Relaxed structures: P-6m2 WN(10-10) on Fm-3m MgSe(100)

9 cells of WN(10-10) on 5 of MgSe(100), with [0001] along [01-3]; the film is strained by +1.0% and −0.5% in the plane and +0.1% along its normal. The learned potential PET-MAD placed the film on the substrate, for up to three pairs of terminations. DFT then relaxed up to 6 Å on each side of the interface, with the rest of the substrate held and the rest of the film rigid, and the same atoms of each slab alone.

The interface (35 Mg, 45 N, 35 Se and 45 W atoms), relaxed in r2SCAN+rVV10:
160
Lattice="3.8544 7.7089 0 -7.7089 3.8544 0 0 0 43.2" pbc="T T F"
Se -1.921 1.92 6.593
Se -5.775 5.774 6.593
Se -1.921 5.774 6.593
Se 1.933 5.774 6.593
Se -1.921 9.629 6.593
Mg -3.849 3.851 6.806
Mg 0.005 3.851 6.806
Mg -3.849 7.705 6.806
Mg 0.005 7.705 6.806
Mg -3.849 11.56 6.806
Mg -1.926 1.928 9.33
Mg -5.781 5.783 9.33
Mg -1.926 5.783 9.33
Mg 1.928 5.783 9.33
Mg -1.926 9.637 9.33
Se -3.856 3.852 9.436
Se -0.002 3.852 9.436
Se -3.856 7.706 9.436
Se -0.002 7.706 9.436
Se 3.853 7.706 9.436
Mg 0 0 12.124
Se -1.927 1.927 12.124
Mg -3.854 3.854 12.124
Mg 0 3.854 12.124
Se -5.782 5.782 12.124
Se -1.927 5.782 12.124
Se 1.927 5.782 12.124
Mg -3.854 7.709 12.124
Mg 0 7.709 12.124
Se -1.927 9.636 12.124
Se 0 0 14.85
Mg -1.927 1.927 14.85
Se -3.854 3.854 14.85
Se 0 3.854 14.85
Mg -5.782 5.782 14.85
Mg -1.927 5.782 14.85
Mg 1.927 5.782 14.85
Se -3.854 7.709 14.85
Se 0 7.709 14.85
Mg -1.927 9.636 14.85
Mg 0 0 17.575
Se -1.927 1.927 17.575
Mg -3.854 3.854 17.575
Mg 0 3.854 17.575
Se -5.782 5.782 17.575
Se -1.927 5.782 17.575
Se 1.927 5.782 17.575
Mg -3.854 7.709 17.575
Mg 0 7.709 17.575
Se -1.927 9.636 17.575
Se -0.003 0.009 20.292
Se -3.85 3.853 20.29
Se 0.007 3.866 20.279
Mg -5.777 5.783 20.343
Se -3.849 7.71 20.28
Se -0.002 7.71 20.266
Mg -1.925 1.935 20.354
Mg -1.925 5.778 20.355
Mg 1.935 5.793 20.355
Mg -1.932 9.642 20.35
Mg -3.845 3.881 22.942
Mg -0.017 3.851 22.907
Mg -3.861 7.725 22.914
Mg 0.01 7.714 22.877
Mg -3.839 11.548 22.949
Se -5.774 5.795 23.047
Se -1.934 1.935 23.089
Se -1.91 5.78 23.111
Se 1.925 5.804 23.102
Se -1.931 9.623 23.073
N -3.554 10.993 26.149
N -0.967 3.278 26.174
N -3.57 4.535 26.154
N -6.131 5.836 26.218
N 0.293 5.836 26.19
N -2.273 7.14 26.19
N -4.833 8.384 26.175
N 1.574 8.389 26.194
N -0.972 9.694 26.205
W -0.341 1.341 26.88
W -2.916 2.622 26.872
W -5.485 3.908 26.885
W 0.947 3.909 26.888
W -1.624 5.193 26.859
W -4.2 6.475 26.881
W 2.221 6.479 26.862
W -0.346 7.763 26.89
W -2.91 9.048 26.871
N -2.269 3.914 28.529
N -4.836 5.194 28.549
N 1.588 5.196 28.541
N -0.99 6.478 28.545
N -3.554 7.767 28.544
N 2.868 7.757 28.537
N -2.276 10.332 28.541
N 0.295 2.626 28.554
N 0.303 9.049 28.554
W -1.629 1.983 29.311
W -4.195 3.266 29.309
W -6.769 4.551 29.313
W -0.348 4.555 29.308
W -2.91 5.836 29.306
W -5.482 7.121 29.318
W 0.945 7.118 29.313
W -1.63 8.408 29.317
W -4.199 9.691 29.303
N -0.987 3.263 30.977
N -3.557 4.547 30.977
N -6.126 5.832 30.977
N 0.298 5.832 30.977
N -2.272 7.117 30.977
N -4.841 8.402 30.977
N 1.583 8.402 30.977
N -0.987 9.687 30.977
N -3.557 10.971 30.977
W -0.345 1.336 31.797
W -2.915 2.621 31.797
W -5.484 3.905 31.797
W 0.94 3.905 31.797
W -1.63 5.19 31.797
W -4.199 6.475 31.797
W 2.225 6.475 31.797
W -0.345 7.76 31.797
W -2.915 9.045 31.797
N 0.298 2.625 33.432
N -2.271 3.91 33.432
N -4.841 5.195 33.432
N 1.583 5.195 33.432
N -0.986 6.479 33.432
N -3.556 7.764 33.432
N 2.868 7.764 33.432
N 0.299 9.049 33.432
N -2.271 10.334 33.432
W -1.631 1.982 34.274
W -4.2 3.267 34.274
W -6.77 4.551 34.274
W -0.346 4.552 34.274
W -2.916 5.836 34.274
W -5.485 7.121 34.274
W 0.939 7.121 34.274
W -1.631 8.406 34.274
W -4.2 9.691 34.274
N -0.986 3.266 35.928
N -3.556 4.551 35.928
N -6.125 5.836 35.928
N 0.299 5.836 35.928
N -2.271 7.12 35.928
N -4.841 8.405 35.928
N 1.583 8.405 35.928
N -0.986 9.69 35.928
N -3.556 10.975 35.928
W -0.344 1.338 36.634
W -2.913 2.623 36.634
W -5.483 3.907 36.634
W 0.941 3.907 36.634
W -1.628 5.192 36.634
W -4.198 6.477 36.634
W 2.226 6.477 36.634
W -0.344 7.762 36.634
W -2.913 9.047 36.634

The strained slab of P-6m2 WN(10-10) alone (45 N and 45 W atoms), relaxed in r2SCAN+rVV10:
90
Lattice="3.8544 7.7089 0 -7.7089 3.8544 0 0 0 24" pbc="T T F"
N -0.991 3.271 6.758
N -3.56 4.556 6.757
N -6.13 5.841 6.757
N 0.294 5.841 6.757
N -2.275 7.126 6.758
N -4.845 8.411 6.757
N 1.579 8.411 6.757
N -0.991 9.695 6.757
N -3.56 10.98 6.758
W -0.344 1.342 7.454
W -2.913 2.627 7.454
W -5.483 3.911 7.455
W 0.941 3.911 7.454
W -1.629 5.196 7.454
W -4.198 6.481 7.455
W 2.226 6.481 7.455
W -0.344 7.766 7.455
W -2.914 9.051 7.454
N 0.292 2.63 9.121
N -2.277 3.915 9.121
N -4.847 5.2 9.121
N 1.577 5.2 9.121
N -0.993 6.485 9.121
N -3.562 7.77 9.121
N 2.862 7.77 9.121
N 0.292 9.055 9.121
N -2.278 10.339 9.121
W -1.636 1.989 9.888
W -4.206 3.274 9.887
W -6.775 4.558 9.887
W -0.351 4.559 9.888
W -2.921 5.844 9.887
W -5.491 7.128 9.887
W 0.934 7.128 9.887
W -1.636 8.413 9.888
W -4.206 9.698 9.888
N -0.994 3.268 11.555
N -3.563 4.553 11.555
N -6.133 5.838 11.555
N 0.291 5.838 11.555
N -2.278 7.123 11.555
N -4.848 8.408 11.555
N 1.576 8.408 11.555
N -0.994 9.692 11.555
N -3.563 10.977 11.555
W -0.351 1.342 12.375
W -2.921 2.626 12.375
W -5.491 3.911 12.375
W 0.933 3.911 12.375
W -1.636 5.196 12.375
W -4.206 6.481 12.375
W 2.218 6.481 12.375
W -0.351 7.766 12.375
W -2.921 9.05 12.375
N 0.292 2.631 14.01
N -2.278 3.916 14.01
N -4.847 5.2 14.01
N 1.577 5.2 14.01
N -0.993 6.485 14.01
N -3.562 7.77 14.01
N 2.862 7.77 14.01
N 0.292 9.055 14.01
N -2.277 10.34 14.01
W -1.637 1.988 14.852
W -4.207 3.272 14.852
W -6.776 4.557 14.852
W -0.352 4.557 14.852
W -2.922 5.842 14.852
W -5.492 7.127 14.852
W 0.932 7.127 14.852
W -1.637 8.412 14.852
W -4.207 9.697 14.852
N -0.993 3.272 16.506
N -3.562 4.557 16.506
N -6.132 5.841 16.506
N 0.292 5.841 16.506
N -2.277 7.126 16.506
N -4.847 8.411 16.506
N 1.577 8.411 16.506
N -0.993 9.696 16.506
N -3.562 10.981 16.506
W -0.35 1.343 17.212
W -2.92 2.628 17.212
W -5.489 3.913 17.212
W 0.935 3.913 17.212
W -1.635 5.198 17.212
W -4.205 6.483 17.212
W 2.22 6.483 17.212
W -0.35 7.768 17.212
W -2.92 9.052 17.212
